Relaxed structures from a DFT study of Al substituting for Sc at the coincidence interface of Al3Sc(111) with O-terminated α-quartz SiO2(0001)

They can include metastable forms and reference structures, such as a clean host or a free molecule. Learned potentials proposed many of the starting structures, and made any amorphous part.

A slab (Al60O48Sc20Si20, net moment 1.7 μB), relaxed in r2SCAN with the first 24 atoms held:
148
Lattice="8.6688 5.0049 0 -8.6688 5.0049 0 0 0 38.53" pbc="T T F"
Si -1.861 3.516 15.063
Si -6.321 6.066 15.087
Si 2.376 6.011 15.206
Si -1.43 8.113 15.268
O 2.099 2.583 15.479
O -2.145 4.993 15.578
O 1.904 7.372 15.944
O 7.324 4.431 16.205
O -1.459 2.54 16.318
O -6.461 5.19 16.513
O -0.917 7.055 16.489
O 2.559 5.065 16.567
Al 2.22 3.282 17.142
Al -2.137 5.674 17.226
Al 2.312 8.431 17.369
Sc 6.624 5.895 17.591
Al -0.446 3.307 17.721
Sc 0.767 5.935 17.681
Al -0.732 8.459 17.805
Al 0.95 0.931 17.948
Al -3.807 3.241 17.94
Al 5.022 3.236 17.925
Al 3.835 5.717 17.895
Sc -4.898 5.806 17.953
O 0.642 0.6 6.179
O 5.102 6.653 6.48
O 0.156 4.361 6.665
O -3.345 6.762 6.7
O 0.32 9.411 6.693
O 3.217 3.184 7.47
O 1.883 2.727 7.804
Si -4.306 7.04 7.93
Si 5.631 6.521 8.005
Si 0.876 4.043 8.057
O 7.088 5.778 8.064
Si -0.307 9.814 8.205
O -5.174 5.818 8.555
O 1.797 5.208 8.683
O -2.751 2.921 8.771
O 4.425 5.778 8.808
O -0.848 8.419 8.819
O -7.787 5.387 9.141
O -0.161 3.561 9.218
O -3.426 7.667 9.168
Si 3.038 5.592 9.615
Si -6.294 5.716 9.699
Si -1.613 3.279 9.848
Si -2.077 8.195 9.847
O 2.564 6.971 10.322
O 2.35 2.032 10.644
O -2.147 4.589 10.632
O 6.292 4.589 10.615
O -5.782 4.543 10.697
O 3.272 4.504 10.811
O -1.465 2.074 10.937
O -1.563 7.161 10.972
Si 2.787 8.123 11.397
Si 2.846 3.19 11.634
Si 6.926 5.659 11.626
Si -1.689 5.726 11.659
O -4.544 2.745 12.24
O 8.319 5.061 12.183
O -0.235 5.371 12.265
O 1.583 8.215 12.488
O 4.086 2.722 12.595
O 1.619 3.528 12.639
O -2.781 5.809 12.86
O 5.885 5.848 12.869
Si 0.56 9.229 13.195
Si 0.475 4.402 13.326
Si 4.786 6.889 13.413
Si -3.765 6.808 13.641
O -0.641 3.444 14.003
O -7.349 5.339 14.1
O -0.361 8.243 14.1
O 3.669 6.056 14.278
O -3.213 2.894 14.463
O 1.105 5.357 14.491
O -4.799 5.922 14.544
O -2.881 7.746 14.676
Sc -2.069 4.224 19.996
Al 2.33 6.655 20.022
Sc 0.825 9.114 20.047
Al -0.651 1.692 20.105
Al 0.844 4.217 20.103
Al 6.563 4.192 20.079
Al -0.626 6.667 20.103
Al 2.265 1.637 20.18
Al -4.955 4.17 20.24
Al -3.532 6.698 20.224
Al 5.188 6.651 20.174
Sc 3.682 4.128 20.253
Al -2.069 2.507 22.466
Sc 0.82 2.508 22.485
Al 3.711 2.48 22.54
Al -6.419 4.991 22.504
Al -3.508 4.983 22.507
Al -0.635 5.007 22.46
Al 2.239 5.011 22.502
Al 5.154 5.01 22.532
Al 8.045 5.012 22.475
Sc -2.064 7.524 22.488
Al 0.813 7.501 22.474
Sc 3.694 7.483 22.511
Al 0.812 0.841 24.848
Sc 0.812 5.846 24.849
Al -3.524 3.337 24.856
Al -0.629 3.34 24.852
Al 2.248 3.338 24.871
Al 5.154 3.336 24.866
Sc -4.97 5.834 24.872
Al -2.074 5.849 24.855
Al 3.7 5.841 24.876
Sc 6.595 5.843 24.854
Al -0.625 8.346 24.85
Al 2.253 8.339 24.865
Al -0.636 1.678 27.22
Al 2.256 1.672 27.232
Al -4.973 4.175 27.229
Sc -2.081 4.176 27.188
Al 0.802 4.186 27.245
Sc 3.693 4.173 27.232
Al 6.592 4.177 27.22
Al -3.521 6.678 27.218
Al -0.63 6.671 27.24
Al 5.143 6.675 27.228
Sc 0.81 9.179 27.22
Al 2.244 6.67 27.25
Sc 0.811 2.469 29.59
Al 3.701 2.514 29.592
Al -2.055 2.559 29.569
Al -6.434 4.951 29.625
Al -3.474 5.008 29.572
Al 5.078 5.025 29.626
Al 8.039 5.014 29.588
Sc -2.117 7.544 29.584
Sc 3.718 7.526 29.603
Al -0.622 5.02 29.671
Al 2.181 5.008 29.724
Al 0.768 7.462 29.723
Al 2.403 3.298 31.938
Sc -4.876 5.787 31.871
Sc 6.577 5.956 31.868
Al -0.6 8.504 31.93
Al 0.891 0.734 32.029
Al 5.088 3.473 32.031
Al 3.594 5.776 31.955
Al 2.138 8.305 31.951
